Relaxed structures: Imma Ca3GeO(100) on I-42d AgAlTe2(101)

2 cells of Ca3GeO(100) on 3 of AgAlTe2(101), with [011] along [1-3-1]; the film is strained by +1.9% and +1.3% in the plane and −0.5% along its normal. The learned potential PET-MAD placed the film on the substrate, for up to three pairs of terminations. DFT then relaxed up to 6 Å on each side of the interface, with the rest of the substrate held and the rest of the film rigid, and the same atoms of each slab alone.

The interface (24 Ag, 24 Al, 84 Ca, 28 Ge, 28 O and 48 Te atoms), relaxed in r2SCAN+rVV10:
236
Lattice="9.5066 6.7986 0 -9.5066 6.7986 0 0 0 57.6" pbc="T T F"
Te -2.223 3.923 6.529
Te 4.115 3.923 6.529
Te 0.946 10.721 6.529
Ag -0.236 2.425 7.347
Ag -3.405 9.223 7.347
Ag 2.933 9.223 7.347
Ag -6.717 5.281 8
Ag -0.379 5.281 8
Ag 5.958 5.281 8
Te -7.758 7.901 8.459
Te -1.42 7.901 8.459
Te 4.918 7.901 8.459
Al -3.079 3.264 8.877
Al 3.259 3.264 8.877
Al 0.09 10.063 8.877
Te -4.579 5.293 9.699
Te 1.759 5.293 9.699
Te -1.41 12.092 9.699
Al 0.016 0.611 10.378
Al -3.153 7.41 10.378
Al 3.185 7.41 10.378
Te -1.575 2.606 10.949
Te -4.743 9.405 10.949
Te 1.594 9.405 10.949
Ag -6.338 4.735 11.781
Ag 0 4.735 11.781
Ag 6.338 4.735 11.781
Te -8.051 6.804 12.482
Te -1.713 6.804 12.482
Te 4.625 6.804 12.482
Ag -6.338 8.873 13.183
Ag 0 8.873 13.183
Ag 6.338 8.873 13.183
Te -4.753 4.203 13.997
Te 1.584 4.203 13.997
Te -1.584 11.002 13.997
Al -3.169 6.212 14.585
Al 3.169 6.212 14.585
Al 0 13.011 14.585
Te -1.456 1.482 15.285
Te -4.625 8.281 15.285
Te 1.713 8.281 15.285
Al 0 3.551 15.986
Al -3.169 10.35 15.986
Al 3.169 10.35 15.986
Te -1.584 5.56 16.573
Te 4.753 5.56 16.573
Te 1.584 12.359 16.573
Ag -6.338 7.689 17.388
Ag 0 7.689 17.388
Ag 6.338 7.689 17.388
Te 1.456 2.959 18.089
Te -1.713 9.758 18.089
Te 4.625 9.758 18.089
Ag -3.169 5.028 18.79
Ag 3.169 5.028 18.79
Ag 0 11.827 18.79
Te -4.753 7.157 19.605
Te 1.584 7.157 19.605
Te 7.922 7.157 19.605
Al 0 2.368 20.192
Al -3.169 9.166 20.192
Al 3.169 9.166 20.192
Te -1.456 4.436 20.893
Te 4.882 4.436 20.893
Te 1.713 11.235 20.893
Al -6.338 6.505 21.594
Al 0 6.505 21.594
Al 6.338 6.505 21.594
Te 1.584 1.716 22.181
Te -1.584 8.514 22.181
Te 4.753 8.514 22.181
Ag -3.04 3.721 23.03
Ag 0.138 10.553 23.11
Ag 3.4 3.707 23.187
Te 1.495 5.819 23.587
Te -4.768 5.881 23.554
Te 7.791 5.883 23.639
Ag 2.872 8.181 24.239
Ag -0.11 1.303 24.363
Ag -3.123 7.93 24.446
Te -1.822 3.166 25.459
Al -0.186 5.168 25.474
Al -6.311 5.38 25.567
Te -4.503 10.079 25.575
Te 1.53 10.187 25.609
Al 6.2 5.606 25.734
Te -7.409 7.664 26.314
Te 4.395 7.278 26.45
Te -1.25 7.322 26.473
Te 8.178 6.18 27.336
Te 1.471 4.794 27.46
Te -4.568 5.215 27.504
Al 3.296 2.937 27.642
Ca -0.085 2.19 27.91
Ca 5.894 9.098 28.323
Al 2.758 10.706 28.359
Ca 0.874 8.227 28.527
Ca -3.313 8.332 28.538
Al 0.388 11.655 28.881
Ca -1.246 5.761 29.458
Ca 3.609 6.29 29.48
Ca -6.555 6.758 29.46
Ge 3.586 2.805 30.105
O 0.884 6.513 30.093
O -3.247 6.601 30.066
O 0.764 13.036 30.09
Ge -1.129 9.925 30.234
O 5.634 6.38 30.334
Ca 7.847 6.403 30.314
Ge 3.35 9.381 30.309
Ge -1.5 2.856 30.383
Ca -3.901 4.737 31.331
Ca 1.156 4.622 31.401
Ca 5.591 4.565 31.569
Ca 0.794 1.216 31.676
Ca -3.385 7.969 31.733
Ca 1.227 11.379 31.695
Ca 0.887 7.928 31.769
Ca 5.639 8.042 31.774
Ca 3.389 2.697 33.296
O 1.036 2.952 33.302
Ca -1.411 3.259 33.319
Ge -6.126 6.359 33.322
O -3.801 2.99 33.419
Ca 3.382 9.584 33.437
O -3.726 9.768 33.364
O 1.031 9.797 33.437
Ca -1.342 10.078 33.38
Ge 3.352 6.347 33.451
Ge -1.342 6.382 33.514
Ge 8.139 6.383 33.487
Ca 0.801 1.297 34.995
Ca -3.95 4.695 34.997
Ca 1.214 4.699 34.995
Ca 5.556 4.695 34.997
Ca -3.539 8.096 34.995
Ca 0.801 8.095 34.995
Ca 5.967 8.096 34.995
Ca 1.214 11.498 34.995
Ge -1.368 2.998 36.645
Ge 3.379 2.997 36.645
Ca -1.368 6.105 36.647
Ca 8.138 6.105 36.647
O -8.5 6.396 36.647
O -3.746 6.397 36.647
O 1.007 6.396 36.647
O 5.761 6.397 36.647
Ca -6.124 6.688 36.647
Ca 3.382 6.688 36.647
Ge -1.368 9.797 36.645
Ge 3.379 9.795 36.645
Ca 0.803 1.296 38.299
Ca -3.953 4.696 38.297
Ca 1.214 4.696 38.297
Ca 5.554 4.696 38.297
Ca -3.539 8.099 38.297
Ca 0.803 8.094 38.299
Ca 5.968 8.099 38.297
Ca 1.214 11.495 38.297
Ca 3.385 2.706 39.949
O -3.747 2.997 39.949
O 1.007 2.997 39.949
Ca -1.371 3.289 39.949
Ge -6.121 6.398 39.947
Ge -1.374 6.396 39.947
Ge 3.385 6.398 39.947
Ge 8.132 6.396 39.947
Ca 3.385 9.504 39.949
O -3.747 9.795 39.949
O 1.007 9.796 39.949
Ca -1.371 10.088 39.949
Ca 0.801 1.297 41.6
Ca -3.95 4.695 41.601
Ca 1.214 4.699 41.599
Ca 5.556 4.695 41.601
Ca -3.539 8.096 41.6
Ca 0.801 8.095 41.6
Ca 5.967 8.096 41.6
Ca 1.214 11.498 41.599
Ge -1.368 2.998 43.249
Ge 3.379 2.997 43.249
Ge -1.368 9.797 43.249
Ge 3.379 9.795 43.249
Ca -1.368 6.105 43.251
Ca 8.138 6.105 43.251
O -8.5 6.396 43.251
O -3.746 6.397 43.251
O 1.007 6.396 43.251
O 5.761 6.397 43.251
Ca -6.124 6.688 43.251
Ca 3.382 6.688 43.251
Ca 0.803 1.296 44.903
Ca -3.953 4.696 44.902
Ca 1.214 4.696 44.902
Ca 5.554 4.696 44.902
Ca -3.539 8.099 44.901
Ca 0.803 8.094 44.903
Ca 5.968 8.099 44.901
Ca 1.214 11.495 44.902
O -3.746 2.983 46.522
O 1.001 2.983 46.523
Ca -1.37 3.285 46.518
Ge -6.126 6.356 46.54
Ge -1.372 6.352 46.495
Ge 3.381 6.356 46.54
Ge 8.135 6.352 46.495
O -3.746 9.781 46.522
O 1.001 9.782 46.523
Ca -1.37 10.083 46.518
Ca 3.383 2.774 46.551
Ca 3.383 9.573 46.551
Ca 0.834 1.124 47.99
Ca -3.576 7.921 47.989
Ca 0.834 7.922 47.99
Ca 5.931 7.921 47.989
Ca -3.863 4.514 48.435
Ca 1.122 4.515 48.433
Ca 5.643 4.513 48.435
Ca 1.122 11.313 48.433
Ge 3.377 2.808 49.704
Ge -1.374 2.89 49.668
Ge 3.377 9.606 49.704
Ge -1.374 9.688 49.668
Ca -6.128 6.46 49.761
Ca 3.379 6.46 49.761
O -8.533 6.586 49.846
O -3.723 6.585 49.845
O 0.974 6.586 49.846
O 5.784 6.585 49.845
Ca -1.373 6.153 49.884
Ca 8.133 6.153 49.884
Ca 0.969 1.764 51.064
Ca -3.721 8.561 51.063
Ca 0.969 8.563 51.064
Ca 5.785 8.561 51.063

The strained slab of Imma Ca3GeO(100) alone (84 Ca, 28 Ge and 28 O atoms), relaxed in r2SCAN+rVV10:
140
Lattice="9.5066 6.7986 0 -9.5066 6.7986 0 0 0 35.84" pbc="T T F"
Ca 0.985 1.749 6.804
Ca -3.71 8.549 6.804
Ca 0.985 8.549 6.804
Ca 5.796 8.549 6.804
Ca -1.362 6.153 7.981
Ca 8.144 6.153 7.982
O -8.517 6.567 8.021
O -3.715 6.567 8.021
O 0.99 6.567 8.02
O 5.791 6.567 8.02
Ca -6.115 6.415 8.086
Ca 3.391 6.413 8.084
Ge 3.391 2.789 8.171
Ge -1.363 2.862 8.197
Ge 3.391 9.587 8.171
Ge -1.363 9.661 8.197
Ca -3.837 4.505 9.441
Ca 1.113 4.505 9.441
Ca 5.669 4.505 9.441
Ca 1.113 11.303 9.439
Ca 0.872 1.087 9.865
Ca -3.595 7.886 9.866
Ca 0.873 7.886 9.865
Ca 5.909 7.886 9.865
Ca 3.392 2.756 11.323
O -3.734 2.949 11.341
O 1.011 2.949 11.34
Ge -6.114 6.31 11.304
Ge 3.392 6.309 11.303
Ca 3.391 9.556 11.323
O -3.733 9.748 11.341
O 1.011 9.748 11.34
Ca -1.361 3.225 11.351
Ge -1.361 6.305 11.354
Ge 8.145 6.306 11.354
Ca -1.361 10.024 11.351
Ca 0.809 1.264 12.967
Ca -3.942 4.663 12.969
Ca 1.223 4.667 12.967
Ca 5.565 4.662 12.969
Ca -3.531 8.063 12.967
Ca 0.809 8.063 12.967
Ca 5.976 8.063 12.967
Ca 1.223 11.465 12.967
Ge -1.359 2.966 14.617
Ge 3.388 2.964 14.617
Ca -1.359 6.072 14.619
Ca 8.147 6.072 14.619
O -8.491 6.363 14.618
O -3.737 6.364 14.619
O 1.015 6.363 14.618
O 5.769 6.364 14.619
Ca -6.115 6.656 14.619
Ca 3.391 6.656 14.619
Ge -1.359 9.764 14.617
Ge 3.388 9.763 14.617
Ca 0.812 1.263 16.271
Ca -3.944 4.664 16.269
Ca 1.223 4.664 16.269
Ca 5.563 4.664 16.269
Ca -3.53 8.066 16.269
Ca 0.812 8.062 16.271
Ca 5.976 8.066 16.269
Ca 1.223 11.462 16.269
Ca 3.394 2.673 17.921
O -3.738 2.964 17.92
O 1.016 2.965 17.921
Ca -1.362 3.256 17.921
Ge -6.113 6.365 17.919
Ge -1.366 6.363 17.919
Ge 3.394 6.365 17.919
Ge 8.141 6.363 17.919
Ca 3.394 9.471 17.921
O -3.738 9.763 17.92
O 1.016 9.763 17.921
Ca -1.362 10.055 17.921
Ca 0.809 1.264 19.571
Ca -3.942 4.663 19.573
Ca 1.223 4.667 19.571
Ca 5.565 4.662 19.573
Ca -3.531 8.063 19.571
Ca 0.809 8.063 19.571
Ca 5.976 8.063 19.571
Ca 1.223 11.465 19.571
Ge -1.359 2.966 21.221
Ge 3.388 2.964 21.221
Ca -1.359 6.072 21.223
Ca 8.147 6.072 21.223
O -8.491 6.363 21.222
O -3.737 6.364 21.223
O 1.015 6.363 21.222
O 5.769 6.364 21.223
Ca -6.115 6.656 21.223
Ca 3.391 6.656 21.223
Ge -1.359 9.764 21.221
Ge 3.388 9.763 21.221
Ca 0.812 1.263 22.875
Ca -3.944 4.664 22.873
Ca 1.223 4.664 22.873
Ca 5.563 4.664 22.873
Ca -3.53 8.066 22.873
Ca 0.812 8.062 22.875
Ca 5.976 8.066 22.873
Ca 1.223 11.462 22.873
Ca 3.392 2.742 24.523
O -3.737 2.95 24.494
O 1.01 2.951 24.495
Ca -1.361 3.252 24.49
Ge -6.117 6.323 24.512
Ge -1.363 6.319 24.467
Ge 3.389 6.323 24.512
Ge 8.143 6.319 24.467
Ca 3.391 9.54 24.523
O -3.737 9.749 24.494
O 1.01 9.749 24.495
Ca -1.361 10.051 24.49
Ca 0.843 1.091 25.961
Ca -3.567 7.888 25.96
Ca 0.843 7.89 25.961
Ca 5.939 7.888 25.96
Ca -3.855 4.481 26.407
Ca 1.13 4.482 26.405
Ca 5.652 4.481 26.407
Ca 1.13 11.281 26.405
Ge -1.365 2.857 27.64
Ge -1.366 9.656 27.64
Ge 3.386 2.775 27.676
Ca -6.119 6.427 27.733
Ca 3.387 6.427 27.733
Ge 3.386 9.574 27.676
O -8.524 6.553 27.817
O -3.714 6.553 27.816
O 0.983 6.553 27.817
O 5.793 6.553 27.816
Ca -1.365 6.121 27.856
Ca 8.142 6.121 27.856
Ca 0.978 1.732 29.036
Ca -3.713 8.528 29.035
Ca 0.978 8.53 29.036
Ca 5.794 8.528 29.035

The interface (24 Ag, 24 Al, 84 Ca, 28 Ge, 28 O and 48 Te atoms), relaxed in r2SCAN+rVV10:
236
Lattice="9.5066 6.7986 0 -9.5066 6.7986 0 0 0 60.48" pbc="T T F"
Te -7.851 7.977 7.932
Te -1.513 7.977 7.932
Te 4.825 7.977 7.932
Te -4.704 5.383 8.89
Te 1.634 5.383 8.89
Te -1.535 12.182 8.89
Al -3.585 3.091 9.184
Al 2.753 3.091 9.184
Al -0.416 9.89 9.184
Al 0.004 0.51 9.808
Al -3.165 7.308 9.808
Al 3.173 7.308 9.808
Te -1.454 2.64 10.538
Te -4.623 9.439 10.538
Te 1.715 9.439 10.538
Ag -6.191 4.862 11.186
Ag 0.147 4.862 11.186
Ag 6.484 4.862 11.186
Te -8.073 6.777 11.958
Te -1.735 6.777 11.958
Te 4.602 6.777 11.958
Ag -6.358 8.859 12.637
Ag -0.02 8.859 12.637
Ag 6.318 8.859 12.637
Te -4.753 4.203 13.48
Te 1.584 4.203 13.48
Te -1.584 11.002 13.48
Al -3.169 6.212 14.067
Al 3.169 6.212 14.067
Al 0 13.011 14.067
Te -1.456 1.482 14.768
Te -4.625 8.281 14.768
Te 1.713 8.281 14.768
Al 0 3.551 15.469
Al -3.169 10.35 15.469
Al 3.169 10.35 15.469
Te -1.584 5.56 16.056
Te 4.753 5.56 16.056
Te 1.584 12.359 16.056
Ag -6.338 7.689 16.87
Ag 0 7.689 16.87
Ag 6.338 7.689 16.87
Te 1.456 2.959 17.571
Te -1.713 9.758 17.571
Te 4.625 9.758 17.571
Ag -3.169 5.028 18.272
Ag 3.169 5.028 18.272
Ag 0 11.827 18.272
Te -4.753 7.157 19.087
Te 1.584 7.157 19.087
Te 7.922 7.157 19.087
Al 0 2.368 19.674
Al -3.169 9.166 19.674
Al 3.169 9.166 19.674
Te -1.456 4.436 20.375
Te 4.882 4.436 20.375
Te 1.713 11.235 20.375
Al -6.338 6.505 21.076
Al 0 6.505 21.076
Al 6.338 6.505 21.076
Te 1.584 1.716 21.663
Te -1.584 8.514 21.663
Te 4.753 8.514 21.663
Ag -3.169 3.845 22.477
Ag 3.169 3.845 22.477
Ag 0 10.643 22.477
Te -4.882 5.913 23.178
Te 1.456 5.913 23.178
Te 7.794 5.913 23.178
Ag 0 1.184 23.879
Ag -3.169 7.982 23.879
Ag 3.169 7.982 23.879
Te -1.536 3.333 24.597
Te -4.741 10.116 24.599
Te 1.595 10.099 24.629
Al 6.244 5.381 25.239
Al -6.393 5.359 25.273
Al -0.029 5.372 25.271
Te -1.618 7.267 26.137
Te -7.923 7.331 26.155
Te 4.839 7.38 26.231
Al 3.116 2.652 26.523
Al -0.051 9.361 26.531
Al -3.006 2.615 26.625
Te -1.422 11.608 27.032
Te -4.749 4.556 27.17
Te 1.733 4.795 27.157
Te -4.789 8.809 28.446
Te 1.212 8.531 28.642
Te -1.597 2.398 28.749
Ag -8.792 6.734 28.897
Ag 5.95 4.513 28.99
Ag 4.963 7.051 29.131
Ag -3.88 6.07 29.323
Ca -0.656 5.739 29.364
Ca -0.92 10.485 29.852
Ca 3.064 10.794 29.856
Ca 3.061 4.393 30.091
Ag -6.37 6.984 30.343
Ag 7.854 6.543 30.477
Ca 5.938 9.339 31.267
Ca 0.699 2.425 31.391
Ge 5.534 5.741 31.367
Ge 0.88 12.584 31.376
Ca -3.959 9.037 31.456
O 3.156 2.595 31.633
O -1.416 9.285 31.621
O 3.334 9.363 31.575
Ge 0.937 5.708 31.812
Ge -3.929 5.849 31.783
Ca 1.012 8.891 31.766
O -1.463 2.455 31.913
Ca 3.477 7.453 32.913
Ca -1.483 7.486 33.036
Ca -1.482 4.205 33.189
Ca -6.417 7.622 33.197
Ca -1.588 10.911 33.153
Ca 3.48 10.866 33.224
Ca 3.212 4.062 33.306
Ca 8.088 7.629 33.311
Ca 0.918 5.768 34.835
O 8.028 5.824 34.83
O -6.246 5.866 34.827
O 3.334 5.869 34.846
Ge -3.863 9.293 34.804
Ge 0.907 9.294 34.844
Ge 0.909 2.426 34.905
O -1.5 5.901 34.87
Ca -3.857 6.131 34.871
Ge 5.656 9.181 34.877
Ca 0.907 12.413 34.896
Ca 5.651 6.047 34.964
Ca -1.677 4.165 36.482
Ca 3.489 4.165 36.482
Ca -6.428 7.563 36.483
Ca -1.264 7.567 36.481
Ca 3.078 7.563 36.483
Ca 8.243 7.567 36.481
Ca -1.677 10.963 36.482
Ca 3.489 10.963 36.482
O -1.472 2.465 38.133
O 3.283 2.466 38.133
Ca 0.904 2.758 38.133
Ge -3.846 5.866 38.131
Ge 0.901 5.864 38.131
Ge 5.66 5.866 38.131
Ca -3.846 8.973 38.133
Ca 5.66 8.973 38.133
O -1.471 9.264 38.133
O 3.283 9.264 38.133
Ca 0.904 9.556 38.133
Ge 0.901 12.663 38.131
Ca -1.675 4.163 39.785
Ca 3.489 4.168 39.783
Ca -6.431 7.564 39.784
Ca -1.264 7.564 39.784
Ca 3.076 7.564 39.784
Ca 8.242 7.564 39.784
Ca -1.675 10.962 39.785
Ca 3.489 10.966 39.783
Ge 0.907 2.467 41.433
Ca 0.907 5.573 41.435
O -6.225 5.864 41.435
O -1.471 5.865 41.435
O 3.282 5.864 41.435
O 8.036 5.865 41.435
Ca -3.849 6.157 41.435
Ca 5.658 6.157 41.435
Ge -3.853 9.264 41.433
Ge 0.907 9.265 41.433
Ge 5.654 9.264 41.433
Ca 0.907 12.372 41.435
Ca -1.677 4.165 43.086
Ca 3.489 4.165 43.086
Ca -6.428 7.563 43.087
Ca -1.264 7.567 43.085
Ca 3.078 7.563 43.087
Ca 8.243 7.567 43.085
Ca -1.677 10.963 43.086
Ca 3.489 10.963 43.086
O -1.472 2.465 44.737
O 3.283 2.466 44.737
Ca 0.904 2.758 44.737
Ge -3.846 5.866 44.735
Ge 0.901 5.864 44.735
Ge 5.66 5.866 44.735
Ca -3.846 8.973 44.737
Ca 5.66 8.973 44.737
O -1.471 9.264 44.737
O 3.283 9.264 44.737
Ca 0.904 9.556 44.737
Ge 0.901 12.663 44.735
Ca -1.675 4.163 46.389
Ca 3.489 4.168 46.387
Ca -6.431 7.564 46.388
Ca -1.264 7.564 46.388
Ca 3.076 7.564 46.388
Ca 8.242 7.564 46.388
Ca -1.675 10.962 46.389
Ca 3.489 10.966 46.387
Ge 0.903 2.425 48.026
Ca 0.904 5.642 48.037
O -6.224 5.85 48.008
O -1.477 5.851 48.009
O 3.283 5.85 48.008
O 8.029 5.851 48.009
Ca -3.848 6.152 48.004
Ca 5.659 6.152 48.004
Ge -3.85 9.22 47.981
Ge 0.902 9.223 48.026
Ge 5.656 9.22 47.981
Ca 0.904 12.441 48.037
Ca -1.644 3.991 49.476
Ca 3.452 3.99 49.475
Ca -1.644 10.79 49.476
Ca 3.452 10.789 49.475
Ca -6.342 7.381 49.921
Ca -1.357 7.382 49.919
Ca 3.165 7.381 49.921
Ca 8.15 7.382 49.919
Ca 0.9 2.529 51.247
Ge 0.899 5.676 51.19
Ge -3.852 5.758 51.154
Ge 5.654 5.758 51.154
Ca 0.9 9.328 51.247
Ge 0.899 12.474 51.19
O -1.504 2.655 51.332
O 3.306 2.655 51.331
O -1.504 9.454 51.332
O 3.306 9.453 51.331
Ca -3.852 9.021 51.371
Ca 5.655 9.021 51.371
Ca -6.2 4.63 52.549
Ca 3.307 4.63 52.549
Ca -1.509 4.632 52.55
Ca -1.509 11.431 52.55
